Relaxed structures: 4H SiC(11-20) on I41/amd ScPO4(110)

1 cell of SiC(11-20) on 2 of ScPO4(110), with [1-100] along [1-1-1]; the film is strained by +4.5% and −3.9% in the plane and −0.1% along its normal. The learned potential PET-MAD placed the film on the substrate, for up to three pairs of terminations. DFT then relaxed up to 6 Å on each side of the interface, with the rest of the substrate held and the rest of the film rigid, and the same atoms of each slab alone.

The interface (48 C, 64 O, 16 P, 16 Sc and 48 Si atoms), relaxed in r2SCAN+rVV10:
192
Lattice="5.4712 0 0 0.6718 9.8337 0 0 0 50.4" pbc="T T F"
O 4.253 1.14 7.141
O 4.302 3.771 7.133
O 1.853 6.057 7.141
O 1.902 8.688 7.133
P 4.271 2.458 7.925
P 1.872 7.375 7.925
Sc 5.805 4.914 8.16
Sc 3.406 9.831 8.16
O 2.993 2.186 8.812
O 5.541 2.737 8.824
O 0.593 7.103 8.812
O 3.142 7.654 8.824
O 1.24 0.353 9.546
O 4.311 5.27 9.546
O 1.826 4.567 9.554
O 4.897 9.484 9.554
Sc 1.536 2.459 10.335
Sc 4.607 7.376 10.335
P 5.47 0.001 10.384
P 3.071 4.917 10.384
O 5.291 1.271 11.217
O 3.254 3.644 11.213
O 2.892 6.188 11.217
O 0.854 8.561 11.213
O 2.549 1.269 11.841
O 0.525 3.646 11.843
O 5.62 6.186 11.841
O 3.596 8.563 11.843
P 2.736 0 12.686
Sc 4.271 2.458 12.686
P 0.336 4.917 12.686
Sc 1.872 7.375 12.686
O 3.962 0.38 13.525
O 4.581 4.537 13.525
O 1.562 5.297 13.525
O 2.181 9.454 13.525
O 0.309 2.078 14.168
O 2.762 2.838 14.168
O 3.381 6.995 14.168
O 5.833 7.755 14.168
Sc 0 0 15.006
P 1.536 2.458 15.006
Sc 3.071 4.917 15.006
P 4.607 7.375 15.006
O 1.732 1.19 15.845
O 1.339 3.727 15.845
O 4.804 6.107 15.845
O 4.411 8.644 15.845
O 4.468 1.19 16.488
O 4.075 3.727 16.488
O 2.068 6.107 16.488
O 1.675 8.644 16.488
Sc 2.736 0 17.326
P 4.271 2.458 17.326
Sc 0.336 4.917 17.326
P 1.872 7.375 17.326
O 3.045 2.078 18.165
O 5.498 2.838 18.165
O 0.645 6.995 18.165
O 3.098 7.755 18.165
O 1.226 0.38 18.808
O 1.845 4.537 18.808
O 4.298 5.297 18.808
O 4.917 9.454 18.808
P 0 0 19.646
Sc 1.536 2.458 19.646
P 3.071 4.917 19.646
Sc 4.607 7.375 19.646
O 5.27 1.274 20.483
O 3.273 3.643 20.481
O 2.876 6.188 20.487
O 0.866 8.562 20.49
O 2.514 1.258 21.098
O 0.563 3.653 21.115
O 5.61 6.198 21.153
O 3.592 8.55 21.156
Sc 4.266 2.46 21.931
P 2.694 0.006 21.972
P 0.363 4.913 21.976
Sc 1.888 7.377 21.99
O 3.914 0.426 22.804
O 4.619 4.475 22.809
O 1.571 5.322 22.828
O 2.168 9.456 22.84
O 2.73 2.791 23.407
O 3.545 6.8 23.427
O 5.821 7.939 23.444
O 0.261 2.094 23.464
P 1.524 2.434 24.24
P 4.695 7.336 24.265
Sc 5.252 0.07 24.372
Sc 3.212 4.878 24.364
O 1.451 3.743 25.107
O 5.308 6.178 25.091
O 4.117 8.513 25.108
O 1.653 1.225 25.187
Si 4.428 3.322 26.306
C 2.714 6.314 26.32
C 4.516 1.444 26.365
Si 2.949 8.145 26.437
C 1.3 8.907 26.381
C 0.785 3.995 26.463
Si 0.935 5.845 26.474
Si 0.712 0.855 26.694
Si 3.511 0.868 27.852
C 3.603 3.918 27.93
Si 3.661 5.766 27.869
C 5.502 6.407 27.932
Si 5.757 8.27 27.87
C 3.968 8.835 27.88
C 1.745 1.502 28.012
Si 1.798 3.346 27.955
Si 4.499 3.324 29.449
C 2.824 6.383 29.44
Si 3.015 8.248 29.438
C 1.229 8.853 29.443
Si 0.716 0.879 29.501
C 4.398 1.457 29.451
C 0.86 3.953 29.45
Si 0.98 5.811 29.458
Si 3.433 0.878 30.981
C 1.645 1.476 31.011
Si 1.766 3.342 30.989
C 3.608 3.935 30.987
Si 3.735 5.795 30.978
C 5.572 6.396 30.992
Si 5.741 8.257 30.979
C 3.953 8.852 30.979
Si 0.683 0.883 32.522
C 4.364 1.469 32.522
Si 4.503 3.338 32.521
C 0.872 3.938 32.522
Si 1.012 5.801 32.522
C 2.849 6.389 32.522
Si 3 8.256 32.521
C 1.212 8.854 32.522
Si 3.418 0.883 34.057
C 1.628 1.469 34.057
Si 1.767 3.338 34.056
C 3.607 3.938 34.057
Si 3.748 5.801 34.057
C 5.585 6.389 34.057
Si 5.736 8.256 34.057
C 3.948 8.854 34.057
Si 0.683 0.883 35.592
C 4.364 1.469 35.592
Si 4.503 3.338 35.592
C 0.872 3.938 35.592
Si 1.012 5.801 35.592
C 2.849 6.389 35.592
Si 3 8.256 35.592
C 1.212 8.854 35.592
Si 3.418 0.883 37.127
C 1.628 1.469 37.128
Si 1.767 3.338 37.127
C 3.607 3.938 37.127
Si 3.748 5.801 37.127
C 5.585 6.389 37.127
Si 5.736 8.256 37.127
C 3.948 8.854 37.127
Si 0.681 0.885 38.662
C 4.361 1.471 38.664
Si 4.5 3.338 38.664
C 0.868 3.939 38.656
Si 1.015 5.801 38.656
C 2.849 6.392 38.66
Si 3.001 8.257 38.663
C 1.214 8.858 38.66
Si 3.406 0.88 40.179
C 1.615 1.467 40.197
Si 1.764 3.332 40.173
C 3.61 3.936 40.205
Si 3.758 5.802 40.18
C 5.599 6.391 40.186
Si 5.733 8.256 40.174
C 3.942 8.85 40.203
C 4.372 1.49 41.748
C 0.845 3.961 41.724
Si 1.034 5.798 41.747
C 2.846 6.404 41.745
Si 0.667 0.896 41.781
Si 4.496 3.345 41.786
Si 2.995 8.255 41.789
C 1.226 8.867 41.758
Si 3.216 0.776 43.013
Si 1.966 3.271 43.004
Si 3.941 5.672 43.042
Si 5.522 8.127 42.994
C 1.655 1.567 43.19
C 5.571 6.392 43.194
C 3.961 8.881 43.247
C 3.577 3.969 43.284

The strained slab of 4H SiC(11-20) alone (48 C and 48 Si atoms), relaxed in r2SCAN+rVV10:
96
Lattice="5.4712 0 0 0.6718 9.8337 0 0 0 30.24" pbc="T T F"
C 0.839 3.968 6.627
C 4.382 1.577 6.745
C 2.813 6.406 6.749
C 1.206 8.89 6.686
Si 0.483 0.792 6.889
Si 4.681 3.283 6.928
Si 1.176 5.684 6.873
Si 2.781 8.139 6.942
Si 1.744 3.35 8.138
Si 5.724 8.259 8.143
Si 3.395 0.902 8.158
C 1.625 1.493 8.18
C 3.571 3.966 8.218
Si 3.75 5.806 8.195
C 5.572 6.404 8.191
C 3.951 8.871 8.186
C 4.333 1.466 9.747
C 0.866 3.934 9.734
C 1.191 8.848 9.74
Si 0.654 0.875 9.753
Si 4.485 3.331 9.76
Si 1.015 5.796 9.756
C 2.857 6.391 9.762
Si 2.984 8.254 9.761
Si 3.405 0.883 11.28
C 1.613 1.47 11.276
Si 1.747 3.337 11.273
C 3.593 3.939 11.287
Si 3.738 5.798 11.287
C 5.575 6.392 11.28
Si 5.727 8.257 11.277
C 3.939 8.858 11.283
Si 0.67 0.882 12.817
C 4.351 1.468 12.817
Si 4.49 3.337 12.817
C 0.859 3.937 12.817
Si 1 5.8 12.817
C 2.837 6.388 12.817
Si 2.988 8.255 12.817
C 1.2 8.853 12.817
Si 3.406 0.882 14.353
C 1.616 1.468 14.353
Si 1.755 3.337 14.352
C 3.595 3.937 14.353
Si 3.736 5.8 14.353
C 5.573 6.388 14.353
Si 5.723 8.255 14.352
C 3.935 8.853 14.353
Si 0.67 0.882 15.888
C 4.351 1.468 15.888
Si 4.49 3.337 15.887
C 0.859 3.937 15.888
Si 1 5.8 15.888
C 2.837 6.388 15.888
Si 2.988 8.255 15.888
C 1.2 8.853 15.888
Si 3.406 0.882 17.423
C 1.616 1.468 17.423
Si 1.755 3.337 17.423
C 3.595 3.937 17.423
Si 3.736 5.8 17.423
C 5.573 6.388 17.423
Si 5.723 8.255 17.423
C 3.935 8.853 17.423
Si 0.669 0.884 18.957
C 4.349 1.47 18.96
Si 4.488 3.337 18.96
C 0.856 3.938 18.952
Si 1.002 5.8 18.952
C 2.837 6.391 18.956
Si 2.988 8.256 18.959
C 1.202 8.857 18.955
Si 3.393 0.879 20.475
C 1.602 1.466 20.492
Si 1.751 3.331 20.469
C 3.597 3.935 20.501
Si 3.746 5.801 20.476
C 5.587 6.39 20.482
Si 5.721 8.255 20.469
C 3.929 8.849 20.498
C 4.359 1.489 22.044
C 0.833 3.96 22.02
Si 1.021 5.797 22.043
C 2.834 6.403 22.041
Si 0.655 0.895 22.077
Si 4.483 3.344 22.082
Si 2.983 8.254 22.084
C 1.213 8.866 22.054
Si 3.204 0.775 23.309
Si 1.953 3.27 23.3
Si 3.929 5.671 23.338
Si 5.509 8.126 23.289
C 1.642 1.566 23.486
C 5.559 6.391 23.49
C 3.949 8.88 23.543
C 3.565 3.967 23.58
